Relaxed structures from a DFT study of Ni substituting for Al at the asymmetric 35.4° grain boundary (1 -4 1)/(-11 -4 5) (Σ27) in CsCl-type NiAl

They can include metastable forms and reference structures, such as a clean host or a free molecule. Learned potentials proposed many of the starting structures, and made any amorphous part.

A form of the boundary (Al123Ni155), relaxed in r2SCAN:
278
Lattice="9.498 0 0.008 -4.3173 10.99 0.0049 -0.2083 5.8038 31.4512" pbc="T T T"
Ni -2.159 5.495 0
Al 0.812 1.866 0.136
Ni 5.53 1.911 0.102
Ni -2.95 8.079 0.594
Al 1.79 8.089 0.604
Al 7.723 0.834 0.72
Ni 2.955 0.871 0.734
Al -0.043 4.507 0.73
Ni 4.707 4.514 0.704
Al -0.823 7.081 1.322
Ni 3.936 7.082 1.287
Ni -3.865 10.776 1.314
Al 0.894 10.791 1.288
Ni 2.12 3.543 1.406
Al 6.835 3.514 1.418
Al -1.651 9.737 1.875
Ni 3.102 9.716 1.884
Ni -0.587 2.533 2.005
Ni 1.309 6.053 2.034
Al 6.06 6.085 2.017
Al 4.195 2.492 2.119
Al 5.251 8.711 2.544
Ni 0.517 8.703 2.557
Ni 1.58 1.548 2.849
Ni 6.376 1.538 2.778
Ni -1.344 5.11 2.822
Al 3.492 5.149 2.79
Ni -0.48 11.415 3.221
Ni -2.143 7.697 3.272
Al 2.608 7.684 3.303
Al 4.398 11.515 3.347
Ni 5.551 4.092 3.4
Al 0.801 3.934 3.458
Ni -2.876 10.252 3.785
Al 1.808 10.351 3.854
Al 0.057 6.753 4.039
Ni 4.928 6.817 4.042
Ni 3.023 3.186 4.143
Al 7.803 3.095 4.194
Ni 3.939 9.318 4.395
Al -0.744 9.328 4.497
Ni 2.055 5.604 4.643
Al 6.753 5.431 4.995
Al 2.367 1.107 5.194
Ni 7.114 1.123 5.271
Al 5.116 2.597 5.389
Ni -0.441 4.909 5.446
Ni 1.34 8.409 5.4
Ni 4.278 4.888 5.513
Ni 5.268 11.132 5.525
Ni 0.457 11.195 5.541
Ni 0.45 2.608 5.564
Al 5.943 8.687 5.561
Ni -1.569 7.357 5.692
Al 3.435 7.303 5.842
Al 2.985 10.02 6.432
Ni -1.676 10.095 6.444
Al 2.444 3.666 6.587
Ni 7.236 3.467 6.672
Ni 5.593 6.545 6.72
Ni 1.275 6.03 6.861
Al 8.569 1.394 7.188
Ni 3.628 1.395 7.287
Al -0.181 8.1 7.393
Ni 0.74 10.223 7.596
Ni 5.633 10.317 7.644
Ni 4.753 3.768 7.709
Al -0.077 4.014 7.749
Ni -1.46 5.988 7.712
Ni 2.238 8.139 7.794
Ni -2.573 8.257 7.814
Al 5.988 1.617 7.876
Al 3.546 5.911 7.998
Ni 1.273 1.878 8.133
Al 4.435 8.527 8.585
Al -1.605 10.513 8.711
Ni 3.037 10.644 8.673
Al 6.725 4.401 8.95
Ni 1.929 4.479 8.999
Ni 5.728 6.539 9.091
Ni 0.71 6.657 9.077
Ni 8.08 2.368 9.283
Al 3.379 2.563 9.335
Ni 0.394 11.442 9.641
Al 5.131 11.309 9.669
Al 1.355 9.14 9.79
Al -1.576 7.258 9.892
Ni 6.321 9.173 9.979
Ni -0.598 4.885 10.105
Ni 4.231 4.901 10.135
Ni 2.934 7.133 10.059
Ni 5.576 2.812 10.349
Al 0.755 2.853 10.375
Ni -2.209 11.813 10.687
Al 2.53 11.755 10.729
Ni -0.907 9.646 10.917
Ni 3.806 9.618 10.949
Al 1.614 5.458 11.224
Al 5.067 7.48 11.163
Ni 6.436 5.423 11.265
Ni 0.375 7.557 11.323
Al 7.678 3.327 11.528
Ni 2.867 3.37 11.567
Al -0.09 12.229 11.805
Ni 4.68 12.253 11.848
Ni 1.245 10.148 12.07
Al 6.01 10.158 12.076
Ni -2.244 8.017 12.225
Al 2.514 8.038 12.291
Al -0.975 5.9 12.413
Ni 3.746 5.88 12.405
Ni 0.325 3.83 12.639
Al 5.07 3.835 12.552
Al -2.672 12.738 12.928
Ni 2.06 12.73 12.932
Al 3.377 10.621 13.178
Ni -1.364 10.658 13.172
Ni 4.68 8.527 13.374
Al -0.115 8.56 13.388
Al 5.944 6.392 13.541
Ni 1.167 6.39 13.571
Al 2.471 4.3 13.789
Ni 7.212 4.289 13.75
Ni -0.504 13.213 14.02
Al 4.223 13.201 14.049
Al 0.79 11.11 14.314
Ni 5.543 11.114 14.297
Ni 2.072 9 14.53
Al 6.831 8.996 14.501
Ni -1.41 6.876 14.682
Al 3.356 6.866 14.671
Al -0.121 4.767 14.901
Ni 4.647 4.76 14.856
Ni -3.112 13.661 15.172
Al 1.633 13.665 15.17
Al -1.79 11.579 15.415
Ni 2.966 11.568 15.445
Ni -0.513 9.471 15.65
Al 4.244 9.464 15.629
Ni 5.511 7.347 15.797
Al 0.754 7.354 15.818
Ni 2.033 5.25 16.002
Al 6.789 5.239 16.032
Al 3.366 3.153 16.277
Ni 8.111 3.157 16.275
Al 5.12 12.051 16.545
Ni 0.352 12.059 16.591
Ni 6.409 9.943 16.765
Al 1.643 9.952 16.776
Al -1.833 7.822 16.946
Ni 2.927 7.818 16.917
Al 4.209 5.708 17.133
Ni -0.544 5.704 17.15
Al 0.776 3.617 17.397
Ni 5.503 3.605 17.427
Ni -2.213 12.529 17.696
Al 2.528 12.519 17.658
Al -0.945 10.426 17.906
Ni 3.832 10.428 17.876
Ni 0.319 8.291 18.073
Al 5.114 8.258 18.058
Al 1.622 6.197 18.269
Ni 6.363 6.16 18.275
Ni 2.939 4.088 18.515
Al 7.67 4.08 18.519
Ni 4.674 12.988 18.808
Al -0.071 12.983 18.895
Ni 1.253 10.938 19.042
Al 5.974 10.918 19.034
Al 2.484 8.78 19.156
Ni 7.243 8.801 19.222
Al -1.012 6.66 19.371
Ni 3.754 6.67 19.377
Ni 0.319 4.565 19.599
Al 5.088 4.589 19.642
Ni 2.132 13.448 19.88
Al -2.679 13.491 19.919
Ni 4.624 9.261 20.124
Ni -1.437 11.395 20.182
Al 3.385 11.36 20.223
Al -0.068 9.338 20.284
Ni 1.193 7.2 20.498
Ni 5.906 7.172 20.53
Al 2.469 5.063 20.718
Ni 7.208 5.005 20.76
Ni -0.577 14.006 21.098
Al 4.243 13.965 21.071
Ni 0.768 11.917 21.312
Ni 5.597 11.933 21.342
Ni 2.065 9.685 21.387
Ni -1.322 7.645 21.468
Al 6.575 9.56 21.555
Al 3.644 7.678 21.657
Ni 4.605 5.376 21.806
Al -0.132 5.51 21.778
Al 1.62 14.255 22.112
Ni -3.081 14.45 22.164
Ni 4.289 10.161 22.369
Ni -0.729 10.279 22.356
Ni 3.07 12.339 22.448
Al -1.726 12.418 22.497
Al 6.604 6.305 22.736
Ni 1.962 6.174 22.773
Al 0.564 8.291 22.862
Ni 3.726 14.94 23.314
Al 1.453 10.907 23.449
Ni 7.572 8.561 23.633
Al -0.989 15.201 23.571
Ni 2.761 8.679 23.653
Ni 6.459 10.83 23.735
Al 5.076 12.804 23.698
Ni 0.246 13.05 23.738
Ni -0.634 6.501 23.803
Ni 4.259 6.596 23.85
Al 5.18 8.718 24.054
Ni 1.371 15.423 24.16
Al -3.57 15.424 24.259
Ni 3.723 10.788 24.586
Ni -0.594 10.273 24.727
Ni -2.237 13.351 24.775
Al 2.555 13.153 24.86
Ni 6.674 6.723 25.003
Al 2.014 6.798 25.014
Al 1.564 9.515 25.605
Ni 6.568 9.461 25.755
Ni 4.542 5.623 25.906
Ni -0.269 5.686 25.922
Al -0.944 8.131 25.886
Ni 0.721 11.93 25.934
Ni 4.549 14.21 25.883
Ni 3.659 8.409 26.047
Ni 5.44 11.909 26.001
Al -0.117 14.221 26.058
Ni -2.115 15.695 26.176
Al 2.632 15.711 26.253
Al -1.754 11.387 26.452
Ni 2.944 11.214 26.804
Al 5.743 7.49 26.95
Ni 1.059 7.5 27.052
Ni 1.976 13.632 27.304
Al -2.804 13.723 27.252
Ni 0.071 10.001 27.404
Al 4.942 10.065 27.408
Al 3.191 6.467 27.592
Ni 7.875 6.566 27.662
Ni -0.552 12.726 28.047
Al 4.198 12.884 27.989
Al 0.601 5.303 28.1
Al 2.39 9.134 28.144
Ni 5.479 5.403 28.226
Ni 7.142 9.121 28.175
Ni 6.343 11.708 28.625
Ni 3.419 15.27 28.598
Al 1.507 11.669 28.657
Ni -1.377 15.28 28.668
Al -0.253 8.107 28.903
Ni 4.482 8.115 28.89
Al 0.804 14.326 29.327
Al -1.061 10.733 29.43
Ni 3.69 10.765 29.413
Ni 5.586 14.285 29.442
Ni 1.896 7.102 29.563
Al 6.65 7.081 29.572
Al -1.836 13.304 30.029
Ni 2.879 13.276 30.041
Ni 8.864 6.042 30.132
Al 5.822 9.737 30.125
Al 4.105 6.027 30.158
Ni 1.063 9.736 30.16
Ni 0.292 12.304 30.743
Al 5.042 12.311 30.717
Ni 2.044 15.947 30.713
Al -2.724 15.984 30.727
Al 3.208 8.729 30.843
Ni 7.949 8.739 30.853
Ni -0.531 14.907 31.345
Al 4.187 14.952 31.311
Al 2.382 11.299 31.451

A form of the boundary (Al123Ni155), relaxed in r2SCAN:
278
Lattice="9.498 0 0.0025 -4.3173 10.99 -0.0058 0.0354 4.7088 31.477" pbc="T T T"
Al 0.833 1.844 0.022
Ni 5.594 1.849 -0.002
Ni -2.159 5.495 0
Al 2.59 5.495 0
Ni -0.404 9.128 0.004
Ni 2.998 0.82 0.682
Al 7.774 0.816 0.726
Al -0.025 4.472 0.702
Ni 4.737 4.495 0.658
Ni -2.991 8.117 0.666
Al 1.75 8.139 0.653
Ni 3.92 7.104 1.307
Ni -3.882 10.777 1.331
Ni 2.146 3.473 1.35
Al 6.881 3.491 1.353
Al -0.84 7.098 1.353
Al 0.853 10.802 1.355
Ni 1.3 6.081 2.014
Al 6.055 6.083 2.02
Ni 3.031 9.747 2.015
Al -1.713 9.773 2.015
Ni -0.495 2.498 2.062
Al 4.295 2.451 2.064
Ni 6.41 1.513 2.61
Al 5.223 8.767 2.643
Al 1.648 1.432 2.677
Al 3.461 5.083 2.697
Ni 0.48 8.754 2.654
Ni -1.309 5.033 2.754
Ni -2.122 7.68 3.32
Al 2.624 7.671 3.289
Al 0.863 4.099 3.391
Ni 5.611 4.096 3.409
Ni -0.506 11.428 3.402
Ni 4.229 11.456 3.358
Ni 2.947 3.071 3.96
Ni 4.768 6.661 4.031
Ni -3.04 10.466 4.001
Al 1.828 10.599 4.045
Al 0.005 6.688 4.07
Al 7.687 2.823 4.249
Ni 3.939 9.24 4.536
Ni 0.474 2.114 4.637
Al -0.804 9.295 4.635
Ni 5.141 2.075 4.723
Ni 2.169 5.707 4.746
Al 6.93 5.659 4.747
Ni 1.414 8.37 5.165
Al 6.101 8.361 5.261
Ni -0.393 4.589 5.395
Al 4.224 4.484 5.47
Al 2.594 1.36 5.654
Al 4.729 11.23 5.739
Ni 0.259 11.016 5.888
Ni -1.379 7.316 6.036
Ni 1.716 3.583 6.1
Ni 6.355 3.757 6.121
Al 3.484 7.353 6.064
Ni -2.158 10.141 6.347
Ni 2.607 10.193 6.278
Al 6.591 1.482 6.589
Ni 5.712 6.43 6.718
Al 0.863 6.52 6.749
Ni 8.896 2.537 6.969
Ni 4.833 9.141 7.039
Ni 0.123 8.928 7.14
Ni 4.237 2.497 7.183
Ni 2.877 5.246 7.253
Al 7.821 5.002 7.371
Al -3.529 11.076 8.02
Ni 1.136 10.98 8.074
Al 2.619 9.008 8.195
Al 1.883 2.69 8.341
Ni 0.538 4.701 8.327
Al 5.124 4.678 8.282
Ni -2.117 8.981 8.294
Ni -0.873 6.944 8.424
Ni 3.965 7.017 8.461
Ni 3.605 11.479 8.514
Ni 6.45 2.676 8.642
Ni -1.243 11.538 8.755
Ni 1.423 7.179 9.147
Al 6.178 7.205 9.223
Al 0.062 9.284 9.43
Ni 4.858 9.316 9.395
Al 8.687 2.996 9.456
Al 2.651 5.192 9.59
Ni 3.909 3.074 9.707
Ni 7.35 5.11 9.681
Ni -3.829 12.033 10.089
Al 0.879 12.065 10.057
Ni 2.271 10.08 10.287
Al -2.519 9.954 10.374
Al 0.024 5.765 10.555
Ni -1.38 7.804 10.641
Al 3.329 7.834 10.6
Ni 4.774 5.696 10.677
Ni 1.282 3.546 10.762
Al 6.029 3.564 10.889
Ni 3.121 12.494 10.969
Al -1.686 12.486 11.084
Al 4.379 10.425 11.413
Ni 0.942 8.277 11.529
Ni -0.386 10.438 11.502
Ni 5.624 8.243 11.64
Ni 2.143 6.098 11.802
Al 6.896 6.129 11.837
Ni 8.253 4.027 11.901
Al 3.446 4.041 11.974
Al 0.028 1.977 12.243
Ni 4.741 1.97 12.295
Al 1.782 10.867 12.492
Ni -2.969 10.905 12.565
Al -1.668 8.769 12.775
Ni 3.082 8.824 12.776
Ni -0.408 6.64 12.864
Al 4.308 6.638 12.941
Al 0.857 4.517 13.077
Ni 5.578 4.511 13.136
Al 6.945 2.436 13.294
Ni 2.167 2.446 13.374
Ni 3.932 11.353 13.637
Al -0.837 11.36 13.688
Ni 0.493 9.269 13.835
Al 5.217 9.246 13.877
Al 1.729 7.163 13.974
Ni 6.476 7.128 14.056
Ni 2.993 5.009 14.237
Al 7.784 5.015 14.201
Ni 9.071 2.916 14.443
Al 4.312 2.921 14.517
Ni 1.356 11.839 14.722
Al -3.43 11.822 14.788
Ni -2.133 9.72 15.016
Al 2.639 9.731 15.004
Al -0.831 7.611 15.157
Ni 3.886 7.609 15.197
Ni 0.436 5.504 15.303
Al 5.168 5.493 15.389
Ni 6.5 3.394 15.549
Al 1.723 3.389 15.612
Ni -1.276 12.292 15.93
Al 3.502 12.297 15.867
Al 0.057 10.193 16.09
Ni 4.788 10.182 16.176
Ni 1.339 8.077 16.282
Al 6.056 8.074 16.322
Al 2.585 5.955 16.475
Ni 7.357 5.966 16.463
Al 8.654 3.864 16.691
Ni 3.868 3.846 16.757
Ni -3.847 12.77 17.036
Al 0.913 12.765 16.962
Ni 2.231 10.677 17.242
Al -2.559 10.67 17.278
Ni -1.252 8.557 17.423
Al 3.496 8.523 17.505
Al 0.007 6.44 17.602
Ni 4.731 6.417 17.644
Ni 1.293 4.332 17.842
Al 6.062 4.326 17.791
Ni 3.058 13.239 18.105
Al -1.721 13.249 18.185
Ni -0.353 11.175 18.343
Al 4.367 11.169 18.402
Al 0.917 9.048 18.538
Ni 5.633 9.045 18.615
Ni 2.142 6.861 18.703
Al 6.892 6.916 18.704
Ni 8.194 4.781 18.914
Al 3.442 4.819 18.987
Ni 0.483 13.716 19.183
Al 5.197 13.708 19.236
Al 1.779 11.644 19.505
Al -1.671 9.556 19.642
Ni -3.029 11.659 19.578
Ni 3.082 9.587 19.676
Ni -0.4 7.443 19.839
Ni 5.611 5.247 19.977
Ni 4.282 7.409 19.95
Al 0.846 5.26 20.066
Al 6.91 3.2 20.395
Ni 2.104 3.192 20.51
Al -0.805 12.122 20.59
Ni 3.943 12.14 20.717
Ni 6.604 7.882 20.838
Ni 0.451 9.99 20.802
Al 1.895 7.852 20.879
Al 5.201 9.92 20.924
Al 7.743 5.731 21.105
Ni 2.954 5.605 21.192
Al 4.346 3.621 21.422
Ni 9.053 3.652 21.39
Ni -2.125 10.576 21.798
Ni 1.316 12.612 21.772
Al 2.574 10.494 21.889
Al 5.163 6.402 22.049
Al -3.462 12.69 22.023
Ni 0.366 6.369 22.084
Al -0.954 8.48 22.256
Ni 3.802 8.507 22.332
Ni 6.467 4.147 22.724
Ni -1.226 13.009 22.837
Ni 1.619 4.207 22.965
Ni 1.26 8.668 23.018
Ni 6.097 8.741 23.055
Al 3.341 12.996 23.138
Ni 7.341 6.705 23.185
Al 0.101 11.007 23.197
Ni 4.686 10.985 23.152
Al 2.606 6.678 23.284
Ni 4.088 4.706 23.405
Al 8.753 4.609 23.459
Al -2.597 10.684 24.108
Ni 2.348 10.439 24.226
Ni 5.101 6.758 24.339
Ni 0.987 13.189 24.296
Ni 0.391 6.544 24.44
Ni -3.672 13.148 24.51
Al 4.361 9.165 24.73
Ni -0.488 9.256 24.761
Al -1.367 14.204 24.89
Ni 7.383 5.545 25.132
Ni 2.618 5.492 25.201
Al 1.74 8.332 25.415
Ni 6.604 8.37 25.443
Ni -1.131 11.929 25.358
Ni 3.508 12.103 25.379
Ni 4.965 4.67 25.591
Al 0.495 4.456 25.74
Al 2.63 14.325 25.824
Al 1.001 11.202 26.009
Ni 5.618 11.096 26.084
Al -0.877 7.325 26.218
Ni 3.81 7.315 26.314
Al -1.706 10.026 26.732
Ni 3.056 9.979 26.733
Al 6.028 6.39 26.844
Ni 0.084 13.61 26.756
Ni 4.751 13.571 26.842
Ni 1.286 6.446 26.943
Al -2.462 12.863 27.23
Al 3.397 5.087 27.433
Ni 0.456 9.024 27.448
Al 5.22 8.997 27.409
Ni 8.264 5.22 27.478
Ni 2.277 12.615 27.519
Ni 0.995 4.23 28.121
Ni 5.73 4.257 28.077
Ni -0.386 11.59 28.07
Al 4.361 11.587 28.088
Al 2.6 8.015 28.19
Ni 7.346 8.006 28.159
Ni 6.534 10.652 28.725
Al 0.001 6.918 28.836
Ni 4.745 6.932 28.825
Al 1.763 10.603 28.782
Al 3.576 14.254 28.802
Ni -1.185 14.172 28.869
Al 0.93 13.234 29.415
Ni 5.72 13.188 29.417
Ni 2.193 5.939 29.464
Al 6.938 5.913 29.464
Al -0.831 9.603 29.459
Ni 3.924 9.605 29.465
Al 4.371 4.883 30.124
Ni 9.107 4.908 30.148
Al 6.064 8.588 30.126
Al -1.656 12.194 30.126
Ni 3.078 12.212 30.129
Ni 1.304 8.582 30.172
Al 3.474 7.547 30.826
Ni 8.215 7.569 30.813
Ni 0.488 11.191 30.821
Al 5.249 11.214 30.777
Al -2.55 14.87 30.753
Ni 2.226 14.865 30.797
Al 4.392 13.842 31.457

A form of the boundary (Al123Ni155), relaxed in r2SCAN:
278
Lattice="9.498 0 0.0018 -4.3173 10.99 -0.002 -0.0367 4.6007 31.4805" pbc="T T T"
Al 0.837 1.846 0.021
Ni 5.593 1.851 0.005
Ni -2.159 5.495 0
Al 2.59 5.495 0
Ni 3.001 0.828 0.694
Al 7.778 0.811 0.719
Al -0.017 4.477 0.693
Ni 4.727 4.485 0.68
Ni -2.994 8.115 0.664
Al 1.748 8.139 0.652
Al -0.836 7.095 1.346
Ni 3.913 7.103 1.328
Ni -3.877 10.785 1.335
Al 0.861 10.793 1.342
Ni 2.153 3.474 1.351
Al 6.885 3.489 1.353
Ni 1.307 6.086 2.019
Al 6.052 6.081 2.015
Ni 3.03 9.743 2.013
Al -1.717 9.77 2.009
Ni -0.483 2.493 2.058
Al 4.285 2.452 2.092
Ni 6.411 1.505 2.593
Al 5.224 8.774 2.638
Al 1.672 1.438 2.687
Ni -1.315 5.037 2.747
Al 3.451 5.077 2.718
Ni 0.47 8.753 2.657
Ni -2.122 7.683 3.311
Al 2.606 7.674 3.305
Al 0.854 4.1 3.365
Ni 5.61 4.086 3.407
Ni -0.473 11.391 3.371
Ni 4.232 11.455 3.354
Ni 4.76 6.687 4.01
Ni -3.046 10.468 4.01
Al 1.848 10.601 4.049
Ni 2.939 3.089 4.068
Al 0.002 6.694 4.068
Al 7.689 2.788 4.255
Ni 3.94 9.241 4.53
Ni 0.508 2.122 4.642
Al -0.826 9.293 4.643
Ni 5.138 2.054 4.693
Al 6.897 5.67 4.734
Ni 2.137 5.677 4.778
Ni 1.396 8.382 5.185
Ni -0.461 4.613 5.347
Al 6.089 8.354 5.263
Al 4.29 4.598 5.448
Al 2.624 1.195 5.529
Al 4.715 11.237 5.736
Ni 0.293 10.971 5.892
Ni -1.384 7.289 6.032
Ni 6.354 3.732 6.108
Al 3.49 7.363 6.064
Al 1.548 3.557 6.281
Ni 2.628 10.171 6.295
Ni -2.188 10.084 6.384
Al 6.522 1.453 6.579
Ni 5.723 6.446 6.746
Al 0.861 6.545 6.781
Ni 8.773 2.533 6.93
Ni 4.114 2.581 7.039
Ni 4.845 9.18 7.056
Ni 2.877 5.228 7.236
Ni 0.067 8.915 7.152
Al 7.804 4.989 7.365
Al -3.485 11.233 8.012
Ni 1.158 10.91 8.09
Al 2.6 8.946 8.194
Al 5.113 4.646 8.269
Ni 0.496 4.704 8.349
Ni -2.171 8.934 8.315
Ni -0.889 6.913 8.444
Ni 1.717 2.549 8.509
Ni 3.949 6.975 8.472
Ni 3.603 11.449 8.489
Ni 6.428 2.634 8.627
Ni -1.179 11.455 8.755
Ni 1.428 7.11 9.191
Al 6.15 7.16 9.257
Al 8.719 2.908 9.395
Al 0.041 9.225 9.441
Ni 4.842 9.326 9.394
Ni 3.886 2.971 9.591
Al 2.601 5.045 9.555
Ni 7.33 5.039 9.675
Al 0.871 12.007 10.066
Ni -3.91 11.953 10.168
Ni 2.259 10.024 10.289
Al -2.541 9.924 10.373
Al -0.019 5.732 10.578
Al 3.323 7.792 10.607
Ni 4.725 5.646 10.666
Ni -1.414 7.772 10.66
Ni 1.197 3.506 10.839
Al 5.969 3.509 10.862
Al -1.727 12.456 11.015
Ni 3.088 12.462 10.972
Al 4.338 10.37 11.449
Ni 0.921 8.22 11.54
Ni -0.414 10.394 11.506
Ni 5.598 8.204 11.645
Ni 2.125 6.024 11.767
Al 6.856 6.079 11.828
Al 3.415 3.972 11.944
Ni 8.192 3.971 11.9
Al -0.026 1.926 12.283
Ni 4.705 1.908 12.293
Al 1.75 10.814 12.498
Ni -2.995 10.867 12.56
Al -1.702 8.732 12.785
Ni 3.051 8.776 12.789
Ni -0.457 6.6 12.878
Al 4.275 6.587 12.935
Al 0.812 4.472 13.081
Ni 5.545 4.454 13.115
Ni 2.139 2.392 13.347
Al 6.899 2.383 13.298
Al -0.869 11.31 13.687
Ni 3.885 11.301 13.672
Ni 0.462 9.219 13.846
Al 5.187 9.201 13.883
Al 1.694 7.106 13.959
Ni 6.44 7.08 14.053
Ni 2.96 4.955 14.217
Al 7.739 4.964 14.198
Al 4.278 2.871 14.508
Ni 9.019 2.868 14.461
Ni 1.318 11.787 14.736
Al -3.463 11.776 14.784
Ni -2.167 9.678 15.02
Al 2.601 9.678 15.022
Al -0.87 7.564 15.162
Ni 3.851 7.562 15.196
Ni 0.392 5.453 15.3
Al 5.131 5.442 15.378
Al 1.689 3.339 15.591
Ni 6.459 3.341 15.558
Ni -1.309 12.246 15.923
Al 3.461 12.248 15.89
Al 0.019 10.146 16.103
Ni 4.758 10.134 16.181
Ni 1.299 8.026 16.285
Al 6.02 8.024 16.319
Al 2.549 5.909 16.459
Ni 7.317 5.909 16.461
Ni 3.832 3.801 16.745
Al 8.613 3.812 16.697
Ni -3.869 12.719 17.02
Al 0.872 12.717 16.973
Al -2.589 10.624 17.283
Ni 2.19 10.632 17.264
Ni -1.29 8.507 17.428
Al 3.457 8.482 17.522
Al -0.037 6.387 17.597
Ni 4.688 6.368 17.635
Ni 1.265 4.286 17.809
Al 6.019 4.277 17.794
Ni 3.011 13.195 18.134
Al -1.749 13.205 18.183
Ni -0.395 11.133 18.366
Al 4.339 11.115 18.4
Al 0.875 9 18.546
Ni 5.607 8.988 18.603
Ni 2.099 6.811 18.692
Al 6.852 6.856 18.696
Ni 8.145 4.72 18.921
Al 3.4 4.773 18.983
Ni 0.445 13.679 19.188
Al 5.176 13.661 19.198
Al 1.735 11.615 19.537
Ni -3.042 11.616 19.581
Al -1.706 9.508 19.653
Ni 3.025 9.564 19.714
Ni -0.448 7.383 19.836
Ni 4.229 7.367 19.941
Al 0.812 5.217 20.032
Ni 5.564 5.193 19.975
Ni 2.063 3.126 20.509
Al 6.877 3.131 20.466
Al -0.819 12.078 20.618
Ni 3.953 12.082 20.642
Ni 6.564 7.815 20.821
Ni 0.425 9.942 20.815
Al 1.827 7.796 20.874
Al 5.169 9.855 20.903
Al 7.692 5.663 21.108
Ni 2.891 5.563 21.192
Ni 9.06 3.635 21.313
Al 4.279 3.58 21.415
Ni -2.18 10.549 21.806
Al 2.549 10.543 21.926
Ni 1.264 12.617 21.89
Al 5.109 6.363 22.04
Ni 0.308 6.261 22.087
Al -3.568 12.68 22.086
Al -1 8.428 22.224
Ni 3.722 8.478 22.29
Ni 6.329 4.132 22.726
Ni -1.278 12.953 22.854
Ni 1.547 4.138 22.992
Ni 1.202 8.612 23.009
Ni 6.039 8.674 23.037
Ni 3.433 13.038 22.972
Ni 4.654 10.883 23.132
Ni 7.321 6.654 23.166
Al 0.037 10.941 23.212
Al 2.55 6.641 23.287
Ni 3.992 4.677 23.391
Al 8.635 4.354 23.469
Al -2.654 10.598 24.116
Ni 2.273 10.359 24.245
Ni 5.083 6.672 24.329
Ni 0.305 6.408 24.425
Ni 1.036 13.006 24.442
Ni -3.623 13.055 24.551
Al 4.289 9.042 24.7
Ni -0.573 9.141 24.735
Al -1.372 14.135 24.902
Ni 7.338 5.503 25.097
Ni 2.522 5.417 25.186
Al 3.602 12.03 25.2
Al 1.66 8.225 25.417
Ni 6.534 8.298 25.449
Ni -1.204 11.856 25.373
Ni 4.857 4.616 25.589
Al 0.435 4.35 25.745
Al 0.86 10.989 26.033
Al 2.526 14.392 25.952
Ni 5.611 10.975 26.134
Al -0.939 7.234 26.218
Ni 3.754 7.205 26.296
Al -1.747 9.917 26.747
Ni 3.013 9.91 26.703
Al 5.976 6.294 26.838
Ni 0.012 13.534 26.788
Ni 4.642 13.466 26.839
Ni 1.21 6.346 26.951
Al -2.538 12.8 27.226
Al 3.302 4.986 27.432
Al 5.148 8.893 27.413
Ni 2.211 12.498 27.413
Ni 8.196 5.119 27.471
Ni 0.39 8.9 27.471
Ni 0.918 4.132 28.127
Ni 5.623 4.196 28.11
Ni -0.46 11.501 28.074
Al 4.296 11.488 28.116
Al 2.544 7.913 28.176
Ni 7.272 7.904 28.17
Ni 6.465 10.551 28.734
Al -0.074 6.813 28.843
Ni 4.68 6.835 28.824
Al 1.699 10.51 28.763
Al 3.478 14.149 28.794
Ni -1.261 14.082 28.888
Al 0.865 13.136 29.389
Ni 5.633 13.094 29.423
Ni 2.12 5.845 29.468
Al 6.867 5.817 29.472
Al -0.902 9.506 29.465
Ni 3.843 9.501 29.462
Al 4.289 4.794 30.139
Ni 9.027 4.802 30.146
Al 5.986 8.492 30.135
Al -1.735 12.098 30.128
Ni 2.997 12.113 30.13
Ni 1.237 8.484 30.153
Al 3.402 7.449 30.829
Ni 8.144 7.472 30.817
Ni 0.423 11.103 30.801
Al 5.167 11.111 30.788
Al -2.628 14.776 30.762
Ni 2.149 14.76 30.787
Ni -0.443 13.736 31.476
Al 4.313 13.741 31.46
